Relaxed point defects in Hf7SiO16 (P1)

Each is one defect in a periodic cell, named by the atoms that it adds and removes. Nearby atoms may have rearranged, and its site needn't be the most stable one. Unless it was free, the lattice is the bulk crystal's, which may come from another functional.

One interstitial Fe atom (FeHf28O64Si4, charge +1, atomic moments summing to 3 μB), loosely relaxed in r2SCAN:
97
Lattice="-6.8453 7.3323 0.0054 -0.9916 -0.922 -10.0242 -7.7716 -7.3639 0.0145" pbc="T T T"
Hf -8.327 -0.951 -9.988
O -8.895 -6.073 -9.158
O -4.998 -2.052 -9.164
O -10.232 -0.611 -9.154
O -2.933 -0.641 -9.213
O -6.261 2.985 -9.173
O -6.733 -4.34 -9.134
O -12.309 -2.036 -9.142
O -8.4 1.288 -9.112
O -12.254 0.729 -8.793
O -4.923 0.73 -8.817
O -8.365 4.556 -8.762
O -8.835 -2.761 -8.731
O -10.948 -4.463 -8.609
O -10.508 2.887 -8.595
O -14.516 -0.869 -8.377
O -7.178 -0.85 -8.33
Hf -7.259 -6.238 -7.902
Hf -10.714 -2.351 -7.861
Hf -3.377 -2.371 -7.885
Hf -2.867 0.992 -7.776
Hf -6.732 1.151 -7.842
Hf -6.27 4.607 -7.775
Hf -6.73 -2.724 -7.709
Hf -10.166 1.014 -7.73
O -7.536 -4.48 -6.77
O -6.905 2.863 -6.767
O -10.732 -0.69 -6.662
O -3.434 -0.711 -6.709
O -9.001 -6.6 -6.609
O -12.394 -3.015 -6.637
O -5.04 -2.991 -6.597
O -8.532 0.844 -6.573
O -10.198 -3.416 -6.141
O -13.358 0.192 -6.141
O -6.067 0.207 -6.129
O -9.563 3.972 -6.114
O -7.22 5.244 -6.082
O -7.747 -2.093 -6.029
O -3.843 1.804 -6.008
O -11.098 1.915 -5.89
Fe -6.283 -5.342 -5.34
Si -11.681 -3.973 -5.318
Si -4.14 -3.723 -5.193
Hf -8.28 -7.759 -5.095
Hf -8.577 -3.813 -5.091
Hf -7.792 -0.327 -5.103
Hf -7.868 3.451 -5.105
Hf -4.419 -0.081 -5.043
Hf -11.662 -0.115 -4.932
O -5.362 3.384 -4.352
O -4.188 -2.016 -4.262
O -5.642 -3.912 -4.228
O -8.126 -5.583 -4.091
O -11.57 -1.971 -4.1
O -9.537 -0.286 -4.008
O -2.239 -0.259 -4.039
O -7.659 1.691 -4.023
O -10.425 -4.244 -3.93
O -9.82 3.174 -3.864
O -13.602 -0.506 -3.67
O -6.264 -0.519 -3.684
O -8.203 -2.537 -3.553
O -7.682 4.867 -3.618
O -4.269 1.072 -3.394
O -11.492 1.048 -3.269
Hf -6.108 -2.418 -2.864
Hf -5.595 4.914 -2.928
Hf -9.536 1.38 -2.752
Hf -2.275 1.382 -2.794
Hf -10.063 -2.016 -2.66
Hf -2.718 -2.031 -2.732
Hf -6.526 -5.914 -2.615
Hf -6.073 1.429 -2.596
O -8.34 -6.35 -1.675
O -6.662 -4.121 -1.712
O -11.789 -2.629 -1.677
O -4.473 -2.599 -1.737
O -6.18 3.221 -1.748
O -7.857 1.01 -1.613
O -2.918 -0.434 -1.503
O -10.189 -0.441 -1.428
O -9.445 -3.301 -1.175
O -7.094 -1.654 -1.159
O -8.974 4.08 -1.173
O -6.614 5.675 -1.193
O -10.478 1.882 -0.988
O -3.206 1.868 -1.037
O -12.661 0.53 -0.798
O -5.359 0.526 -0.804
Hf -7.255 3.979 -0.175
Hf -3.966 -3.707 -0.116
Hf -7.745 -3.347 -0.145
Si -11.025 0.383 -0.118
Si -3.717 0.363 -0.146
Hf -3.491 3.602 -0.12
Hf -6.878 7.299 -0.041

One interstitial Fe atom (FeHf28O64Si4, charge +3, atomic moments summing to 4.8 μB), loosely relaxed in r2SCAN:
97
Lattice="-6.8453 7.3323 0.0054 -0.9916 -0.922 -10.0242 -7.7716 -7.3639 0.0145" pbc="T T T"
Hf -7.899 6.35 -10.006
O -8.872 -6.067 -9.153
O -10.285 -0.625 -9.223
O -2.912 -0.604 -9.163
O -6.735 -4.33 -9.116
O -12.303 -2.077 -9.136
O -5.035 -1.998 -9.148
O -8.446 1.273 -9.119
O -6.302 2.987 -9.147
O -12.241 0.733 -8.823
O -4.954 0.734 -8.799
O -8.827 -2.775 -8.727
O -10.499 2.917 -8.652
O -8.359 4.588 -8.745
O -10.968 -4.462 -8.572
O -14.492 -0.855 -8.335
O -7.23 -0.827 -8.343
Hf -7.238 -6.241 -7.945
Hf -10.702 -2.395 -7.861
Hf -3.375 -2.31 -7.895
Hf -10.18 1.038 -7.774
Hf -6.762 1.17 -7.844
Hf -6.699 -2.664 -7.736
Hf -2.844 1.019 -7.732
Hf -6.258 4.604 -7.732
O -7.271 -4.497 -6.667
O -10.713 -0.699 -6.695
O -3.37 -0.666 -6.675
O -6.893 2.874 -6.742
O -8.935 -6.493 -6.581
O -12.382 -2.976 -6.569
O -5.004 -2.849 -6.612
O -8.572 0.877 -6.578
O -10.175 -3.457 -6.125
O -7.79 -2.115 -6.051
O -6.099 0.193 -6.149
O -13.257 0.278 -6.093
O -9.532 4.043 -6.139
O -3.86 1.819 -5.979
O -11.137 2.039 -6.011
O -7.177 5.28 -6.038
Fe -6.091 -5.275 -5.389
Si -11.672 -3.967 -5.26
Si -4.098 -3.559 -5.213
Hf -8.236 -7.709 -5.074
Hf -8.55 -3.829 -5.08
Hf -7.825 -0.326 -5.142
Hf -4.441 -0.053 -5.068
Hf -7.883 3.459 -5.1
Hf -11.621 -0.391 -4.937
O -5.645 -3.798 -4.334
O -4.127 -1.974 -4.273
O -5.38 3.292 -4.287
O -7.769 -5.57 -4.178
O -11.524 -2.199 -4.135
O -9.619 -0.335 -4.041
O -2.149 -0.226 -3.982
O -7.729 1.665 -4.045
O -10.334 -4.353 -3.914
O -9.855 3.178 -3.908
O -13.529 -0.604 -3.683
O -6.307 -0.528 -3.711
O -11.651 1.107 -3.56
O -7.693 4.821 -3.584
O -8.214 -2.584 -3.542
O -4.288 1.017 -3.367
Hf -6.123 -2.392 -2.862
Hf -5.648 4.841 -2.881
Hf -9.59 1.37 -2.815
Hf -2.699 -2.003 -2.71
Hf -2.339 1.353 -2.699
Hf -10.048 -2.092 -2.607
Hf -6.117 1.446 -2.637
Hf -6.493 -5.99 -2.45
O -8.335 -6.371 -1.678
O -6.611 -4.146 -1.705
O -11.8 -2.659 -1.667
O -4.486 -2.561 -1.745
O -7.925 1.006 -1.662
O -6.231 3.195 -1.698
O -10.257 -0.438 -1.5
O -2.934 -0.421 -1.448
O -7.14 -1.658 -1.187
O -9.008 4.053 -1.194
O -6.665 5.668 -1.181
O -9.45 -3.337 -1.131
O -10.591 1.87 -1.089
O -3.283 1.873 -1.004
O -5.422 0.524 -0.819
O -12.662 0.458 -0.747
Hf -3.984 -3.716 -0.162
Hf -7.721 -3.346 -0.145
Si -10.993 0.348 -0.105
Si -3.804 0.384 -0.135
Hf -3.532 3.609 -0.07
Hf -7.317 3.984 -0.143
Hf -7.362 -0.011 -0.002

One interstitial Ni atom (Hf28NiO64Si4, charge +2), loosely relaxed in r2SCAN:
97
Lattice="-6.8453 7.3323 0.0054 -0.9916 -0.922 -10.0242 -7.7716 -7.3639 0.0145" pbc="T T T"
Hf -8.388 -0.867 -9.953
Si -4.555 -0.407 -9.994
O -6.684 -4.297 -9.174
O -12.311 -2.062 -9.164
O -10.281 -0.621 -9.189
O -2.915 -0.57 -9.208
O -8.407 1.277 -9.161
O -6.263 3.02 -9.169
O -8.84 -6 -9.116
O -4.982 -1.907 -9.03
O -8.832 -2.728 -8.794
O -12.241 0.757 -8.826
O -4.887 0.816 -8.762
O -8.361 4.6 -8.743
O -10.952 -4.43 -8.574
O -10.469 2.893 -8.608
O -14.495 -0.827 -8.324
O -7.217 -0.803 -8.326
Hf -10.698 -2.384 -7.853
Hf -6.743 1.196 -7.853
Hf -7.189 -6.174 -7.829
Hf -3.358 -2.352 -7.818
Hf -6.708 -2.694 -7.723
Hf -10.183 1.012 -7.722
Hf -2.842 1.079 -7.708
Hf -6.262 4.638 -7.731
O -7.38 -4.445 -6.777
O -6.9 2.894 -6.761
O -10.71 -0.717 -6.675
O -3.373 -0.679 -6.667
O -12.375 -3.009 -6.602
O -5.037 -3.015 -6.628
O -8.529 0.905 -6.6
O -8.985 -6.438 -6.547
O -6.068 0.232 -6.16
O -10.13 -3.443 -6.115
O -13.382 0.208 -6.114
O -9.65 3.887 -6.115
O -7.721 -2.1 -6.039
O -11.121 1.789 -5.976
O -3.825 1.829 -5.956
O -7.282 5.267 -6.05
Si -4.317 -3.95 -5.301
Si -11.646 -3.93 -5.253
Hf -8.444 -3.923 -5.153
Hf -7.827 -0.324 -5.162
Hf -7.95 3.444 -5.151
Hf -8.281 -7.675 -5.108
Hf -11.746 -0.115 -5.014
Hf -4.448 -0.078 -5.034
O -5.803 -4.047 -4.374
O -5.37 3.313 -4.292
O -11.62 -2.023 -4.201
O -4.298 -1.993 -4.222
O -7.73 1.701 -4.063
O -8.192 -5.646 -4.022
O -9.564 -0.327 -4.046
O -2.241 -0.325 -3.966
O -10.418 -4.228 -3.878
O -9.944 3.142 -3.868
O -13.636 -0.52 -3.676
O -6.331 -0.505 -3.748
O -8.198 -2.594 -3.583
O -7.72 4.744 -3.584
O -11.594 1.046 -3.375
O -4.285 1.05 -3.358
Hf -6.157 -2.514 -3.108
Hf -5.632 4.902 -2.936
Hf -10.083 -2.066 -2.759
Hf -2.732 -2.145 -2.837
Hf -9.583 1.318 -2.8
Hf -2.288 1.395 -2.818
Hf -6.134 1.526 -2.715
Hf -6.58 -5.928 -2.624
O -6.714 -4.119 -1.781
O -4.521 -2.763 -1.789
O -11.794 -2.653 -1.731
O -7.857 0.987 -1.673
O -6.212 3.226 -1.717
O -8.385 -6.389 -1.637
O -10.226 -0.465 -1.505
O -3.166 -0.527 -1.401
Ni -4.978 -1.079 -1.248
O -9.01 4.088 -1.174
O -6.624 5.685 -1.184
O -9.403 -3.158 -1.13
O -6.791 -1.58 -1.147
O -10.491 1.825 -1.035
O -3.113 1.906 -0.99
O -12.676 0.526 -0.809
O -5.322 0.636 -0.741
Hf -7.676 -3.352 -0.156
Si -11.025 0.339 -0.156
Hf -7.283 4.014 -0.156
Hf -10.773 3.515 -0.083
Hf -3.474 3.681 -0.112
Hf -6.833 7.313 0

One interstitial Ni atom (Hf28NiO64Si4, charge +4), loosely relaxed in r2SCAN:
97
Lattice="-6.8453 7.3323 0.0054 -0.9916 -0.922 -10.0242 -7.7716 -7.3639 0.0145" pbc="T T T"
Hf -8.805 -0.812 -9.999
O -6.634 -3.739 -9.308
O -12.332 -2.265 -9.276
O -4.773 -1.887 -9.279
O -2.816 -0.488 -9.196
O -8.408 1.127 -9.238
O -6.337 2.929 -9.178
O -10.638 -0.529 -9.145
O -8.736 -5.951 -9.037
O -9.08 -2.645 -8.822
O -7.105 -1.09 -8.81
O -4.863 0.796 -8.843
O -10.287 2.934 -8.731
O -8.328 4.612 -8.74
O -10.922 -4.481 -8.59
O -12.289 1.358 -8.534
O -14.392 -0.877 -8.374
Hf -6.732 1.129 -7.924
Hf -10.817 -2.406 -7.79
Hf -3.285 -2.368 -7.809
Hf -6.32 4.551 -7.766
Hf -7.219 -6.312 -7.668
Hf -2.825 1.066 -7.682
Hf -10.339 1.092 -7.61
Hf -6.725 -2.68 -7.47
O -7.43 -4.43 -6.817
O -8.52 0.703 -6.76
O -6.957 2.781 -6.774
O -10.802 -0.706 -6.657
O -3.378 -0.714 -6.688
O -12.451 -3.084 -6.6
O -5 -3.013 -6.578
O -8.993 -6.516 -6.46
O -6.073 -0.019 -6.319
O -10.188 -3.502 -6.12
O -9.615 3.867 -6.115
O -7.288 5.226 -6.105
O -7.894 -2.092 -6.003
O -13.37 0.123 -6.019
O -3.898 1.793 -5.951
O -11.091 1.815 -5.86
Si -11.69 -3.961 -5.24
Si -4.251 -3.912 -5.182
Hf -7.824 -0.273 -5.159
Hf -8.506 -3.963 -5.13
Hf -4.428 -0.106 -5.051
Hf -7.913 3.472 -5.119
Hf -8.244 -7.797 -5.008
Hf -11.725 -0.167 -4.921
O -5.403 3.278 -4.25
O -5.747 -4.036 -4.233
O -11.617 -2.102 -4.226
O -4.253 -2.033 -4.154
O -2.263 -0.286 -4.06
O -7.699 1.67 -4.122
O -8.132 -5.654 -4.011
O -9.555 -0.351 -4.037
O -10.382 -4.233 -3.881
O -9.889 3.139 -3.852
O -6.28 -0.496 -3.769
O -13.567 -0.512 -3.589
O -7.7 4.898 -3.633
O -8.131 -2.663 -3.545
O -4.229 1.042 -3.396
O -11.529 1.022 -3.307
Hf -6.095 -2.436 -2.989
Hf -5.625 4.892 -2.87
Hf -10.033 -2.162 -2.802
Hf -9.564 1.359 -2.801
Hf -2.187 1.367 -2.808
Hf -2.698 -1.957 -2.731
Hf -6.052 1.517 -2.744
Hf -6.511 -5.785 -2.641
O -11.759 -2.61 -1.727
O -7.828 1.017 -1.725
O -6.223 3.197 -1.706
O -8.221 -6.211 -1.592
O -6.515 -4.035 -1.619
O -4.537 -2.272 -1.548
O -10.003 -0.538 -1.487
O -2.621 -0.353 -1.491
O -9.054 3.994 -1.271
O -9.382 -3.21 -1.161
O -6.67 5.64 -1.167
O -6.938 -1.476 -1.114
O -3.072 1.994 -1.062
O -10.542 1.774 -0.971
O -5.009 0.451 -0.923
O -12.598 0.408 -0.831
Si -11.014 0.111 -0.318
Ni -5.347 -1.196 -0.203
Hf -7.759 -3.325 -0.076
Si -3.368 0.556 -0.143
Hf -10.765 3.547 -0.094
Hf -3.493 3.707 -0.084
Hf -7.358 3.97 -0.142
Hf -14.559 -0.053 -0.034

One interstitial Ni atom (Hf28NiO64Si4), loosely relaxed in r2SCAN:
97
Lattice="-6.8453 7.3323 0.0054 -0.9916 -0.922 -10.0242 -7.7716 -7.3639 0.0145" pbc="T T T"
Hf -8.311 -0.976 -9.986
O -4.981 -2.053 -9.158
O -2.921 -0.641 -9.202
O -8.885 -6.057 -9.128
O -6.714 -4.337 -9.143
O -12.304 -2.029 -9.123
O -10.21 -0.628 -9.142
O -8.38 1.289 -9.103
O -6.249 2.996 -9.137
O -12.234 0.733 -8.789
O -4.92 0.722 -8.797
O -8.832 -2.774 -8.736
O -8.348 4.555 -8.733
O -10.964 -4.468 -8.581
O -10.479 2.881 -8.584
O -14.511 -0.859 -8.338
O -7.172 -0.851 -8.325
Hf -7.225 -6.219 -7.872
Hf -3.36 -2.372 -7.87
Hf -10.701 -2.358 -7.838
Hf -2.859 0.994 -7.774
Hf -6.726 1.156 -7.822
Hf -6.72 -2.721 -7.704
Hf -10.145 0.996 -7.724
Hf -6.268 4.624 -7.725
O -7.534 -4.433 -6.807
O -3.417 -0.714 -6.693
O -6.91 2.871 -6.736
O -9.001 -6.535 -6.578
O -12.379 -3.025 -6.614
O -5.021 -3.02 -6.614
O -10.723 -0.703 -6.645
O -8.499 0.815 -6.579
O -13.348 0.156 -6.151
O -10.174 -3.441 -6.126
O -6.054 0.196 -6.115
O -9.573 3.966 -6.098
O -7.716 -2.108 -6.005
O -3.843 1.788 -5.995
O -7.225 5.268 -6.025
O -10.99 1.856 -5.916
Ni -6.408 -5.393 -5.468
Si -11.664 -4.001 -5.303
Si -4.182 -3.835 -5.238
Hf -8.27 -7.681 -5.079
Hf -8.546 -3.884 -5.071
Hf -7.79 -0.346 -5.093
Hf -7.886 3.464 -5.077
Hf -4.416 -0.11 -5.02
Hf -11.675 -0.036 -4.929
O -5.709 -4.01 -4.308
O -5.347 3.395 -4.341
O -4.257 -2.034 -4.225
O -11.592 -1.891 -4.05
O -9.523 -0.286 -3.991
O -2.265 -0.316 -4.031
O -7.656 1.697 -4.008
O -8.32 -5.62 -3.932
O -10.468 -4.224 -3.913
O -9.847 3.154 -3.856
O -6.282 -0.527 -3.666
O -13.644 -0.499 -3.629
O -8.202 -2.572 -3.549
O -7.689 4.808 -3.547
O -4.281 1.071 -3.394
O -11.496 1.059 -3.232
Hf -6.097 -2.461 -2.907
Hf -5.594 4.918 -2.921
Hf -2.287 1.348 -2.771
Hf -6.556 -5.91 -2.669
Hf -2.743 -2.057 -2.736
Hf -10.067 -2.028 -2.67
Hf -9.534 1.367 -2.741
Hf -6.076 1.425 -2.583
O -6.666 -4.132 -1.73
O -11.79 -2.639 -1.664
O -4.48 -2.644 -1.731
O -6.164 3.211 -1.719
O -8.341 -6.35 -1.615
O -7.853 1.005 -1.597
O -2.926 -0.445 -1.496
O -10.188 -0.452 -1.42
O -7.072 -1.667 -1.172
O -8.967 4.09 -1.151
O -6.593 5.671 -1.164
O -9.448 -3.295 -1.149
O -10.455 1.871 -0.97
O -3.208 1.864 -1.013
O -12.657 0.536 -0.792
O -5.353 0.519 -0.791
Hf -7.729 -3.358 -0.154
Hf -7.243 3.983 -0.152
Hf -3.948 -3.722 -0.097
Si -11.029 0.377 -0.116
Si -3.71 0.357 -0.131
Hf -3.491 3.601 -0.103
Hf -6.845 7.305 -0.018

One interstitial Ni atom (Hf28NiO64Si4, charge +1, atomic moments summing to 1 μB), loosely relaxed in r2SCAN:
97
Lattice="-6.8453 7.3323 0.0054 -0.9916 -0.922 -10.0242 -7.7716 -7.3639 0.0145" pbc="T T T"
Hf -8.365 -0.895 -9.974
O -6.698 -4.317 -9.165
O -12.301 -2.071 -9.17
O -10.266 -0.634 -9.191
O -2.918 -0.565 -9.206
O -6.266 3.022 -9.164
O -8.844 -6.023 -9.109
O -4.986 -1.917 -9.085
O -8.416 1.293 -9.146
O -12.236 0.747 -8.822
O -4.883 0.82 -8.773
O -8.82 -2.744 -8.744
O -8.366 4.603 -8.742
O -10.931 -4.431 -8.589
O -10.479 2.898 -8.609
O -14.484 -0.838 -8.329
O -7.213 -0.805 -8.321
Hf -6.742 1.192 -7.86
Hf -7.192 -6.176 -7.832
Hf -10.691 -2.38 -7.849
Hf -3.372 -2.35 -7.835
Hf -6.725 -2.704 -7.725
Hf -10.178 1.016 -7.736
Hf -2.846 1.066 -7.716
Hf -6.268 4.63 -7.725
O -7.384 -4.455 -6.764
O -6.917 2.891 -6.757
O -10.714 -0.712 -6.679
O -3.395 -0.681 -6.679
O -8.984 -6.467 -6.556
O -12.369 -3.014 -6.611
O -5.047 -3.009 -6.636
O -8.534 0.902 -6.598
O -6.065 0.241 -6.162
O -10.123 -3.436 -6.11
O -13.378 0.204 -6.117
O -9.654 3.901 -6.127
O -7.722 -2.096 -6.037
O -11.128 1.798 -5.983
O -3.819 1.835 -5.962
O -7.274 5.263 -6.048
Si -4.318 -3.938 -5.293
Si -11.637 -3.924 -5.248
Hf -7.819 -0.317 -5.161
Hf -8.275 -7.683 -5.101
Hf -8.437 -3.915 -5.134
Hf -7.966 3.449 -5.131
Hf -11.74 -0.104 -5.016
Hf -4.444 -0.073 -5.027
O -5.801 -4.027 -4.354
O -5.358 3.334 -4.301
O -11.607 -2.017 -4.211
O -4.288 -1.986 -4.222
O -9.559 -0.321 -4.051
O -8.181 -5.65 -4.025
O -2.251 -0.303 -4.01
O -7.717 1.706 -4.047
O -10.409 -4.231 -3.877
O -9.93 3.121 -3.9
O -6.333 -0.491 -3.756
O -13.623 -0.516 -3.674
O -8.202 -2.589 -3.582
O -7.733 4.779 -3.585
O -11.585 1.052 -3.376
O -4.279 1.061 -3.36
Hf -6.141 -2.474 -3.046
Hf -5.637 4.904 -2.94
Hf -10.078 -2.069 -2.761
Hf -2.75 -2.094 -2.793
Hf -9.575 1.324 -2.805
Hf -2.276 1.372 -2.804
Hf -6.114 1.486 -2.659
Hf -6.567 -5.902 -2.626
O -6.724 -4.122 -1.755
O -4.489 -2.87 -1.829
O -11.803 -2.653 -1.736
O -7.87 0.989 -1.66
O -6.229 3.236 -1.734
O -8.358 -6.365 -1.635
O -10.231 -0.474 -1.511
O -3.02 -0.467 -1.444
O -6.977 -1.626 -1.152
Ni -5.003 -1.168 -1.16
O -9 4.098 -1.162
O -6.615 5.693 -1.178
O -9.435 -3.187 -1.143
O -10.474 1.812 -1.03
O -3.121 1.926 -1
O -12.668 0.528 -0.808
O -5.341 0.683 -0.739
Hf -7.72 -3.344 -0.151
Si -11.016 0.331 -0.16
Hf -7.283 4.017 -0.159
Hf -10.787 3.512 -0.096
Hf -3.48 3.685 -0.111
Si -3.571 0.515 -0.023
Hf -6.837 7.319 -0.001

One interstitial Ni atom (Hf28NiO64Si4, charge +3, atomic moments summing to 1 μB), loosely relaxed in r2SCAN:
97
Lattice="-6.8453 7.3323 0.0054 -0.9916 -0.922 -10.0242 -7.7716 -7.3639 0.0145" pbc="T T T"
Hf -8.719 -0.82 -9.946
O -6.636 -3.767 -9.334
O -12.321 -2.251 -9.277
O -4.805 -1.886 -9.254
O -10.59 -0.55 -9.167
O -2.82 -0.498 -9.199
O -8.452 1.178 -9.194
O -6.331 2.935 -9.174
O -8.732 -5.959 -9.049
O -9.034 -2.661 -8.799
O -4.87 0.795 -8.84
O -10.306 2.963 -8.733
O -8.323 4.62 -8.739
O -10.923 -4.477 -8.59
O -7.17 -0.953 -8.604
O -12.272 1.327 -8.549
O -14.384 -0.876 -8.367
Hf -6.742 1.112 -7.915
Hf -10.798 -2.4 -7.799
Hf -3.304 -2.351 -7.831
Hf -6.311 4.549 -7.756
Hf -7.205 -6.298 -7.679
Hf -2.818 1.063 -7.691
Hf -10.31 1.108 -7.633
Hf -6.738 -2.661 -7.517
O -7.439 -4.426 -6.83
O -6.944 2.796 -6.767
O -10.786 -0.695 -6.674
O -3.388 -0.7 -6.694
O -8.534 0.772 -6.684
O -12.428 -3.07 -6.605
O -5.013 -3.002 -6.607
O -8.987 -6.529 -6.473
O -6.063 0.063 -6.258
O -10.166 -3.479 -6.115
O -9.62 3.879 -6.129
O -7.284 5.226 -6.1
O -7.847 -2.084 -5.983
O -13.366 0.13 -6.023
O -3.865 1.806 -5.953
O -11.102 1.828 -5.886
Si -11.671 -3.954 -5.24
Si -4.26 -3.896 -5.208
Hf -8.483 -3.955 -5.13
Hf -7.81 -0.266 -5.14
Hf -7.924 3.457 -5.125
Hf -8.245 -7.797 -5.013
Hf -4.422 -0.091 -5.045
Hf -11.712 -0.151 -4.936
O -5.762 -4.032 -4.263
O -5.379 3.293 -4.261
O -11.603 -2.084 -4.228
O -4.254 -2.034 -4.21
O -2.26 -0.296 -4.053
O -7.689 1.678 -4.076
O -8.135 -5.66 -4.015
O -9.549 -0.339 -4.039
O -10.377 -4.237 -3.883
O -9.891 3.135 -3.87
O -6.276 -0.501 -3.737
O -13.566 -0.519 -3.597
O -7.696 4.875 -3.636
O -8.141 -2.667 -3.542
O -4.232 1.048 -3.387
O -11.532 1.037 -3.321
Hf -6.084 -2.452 -2.995
Hf -5.625 4.884 -2.883
Hf -10.033 -2.163 -2.805
Hf -9.556 1.356 -2.792
Hf -2.199 1.355 -2.803
Hf -2.718 -1.997 -2.744
Hf -6.051 1.488 -2.687
Hf -6.52 -5.81 -2.643
O -11.764 -2.629 -1.732
O -4.493 -2.434 -1.658
O -7.839 1.017 -1.68
O -6.211 3.195 -1.695
O -8.239 -6.248 -1.601
O -6.557 -4.062 -1.642
O -10.049 -0.54 -1.526
O -2.693 -0.376 -1.495
O -9.02 3.969 -1.276
O -9.397 -3.216 -1.155
O -6.666 5.648 -1.171
O -6.978 -1.505 -1.128
O -3.083 1.977 -1.055
O -10.543 1.764 -0.972
O -5.087 0.463 -0.895
O -12.601 0.411 -0.829
Si -11.006 0.115 -0.325
Ni -5.36 -1.237 -0.237
Hf -7.753 -3.324 -0.095
Si -3.416 0.538 -0.141
Hf -10.755 3.545 -0.115
Hf -3.494 3.694 -0.087
Hf -7.349 3.982 -0.136
Hf -14.558 -0.054 -0.022
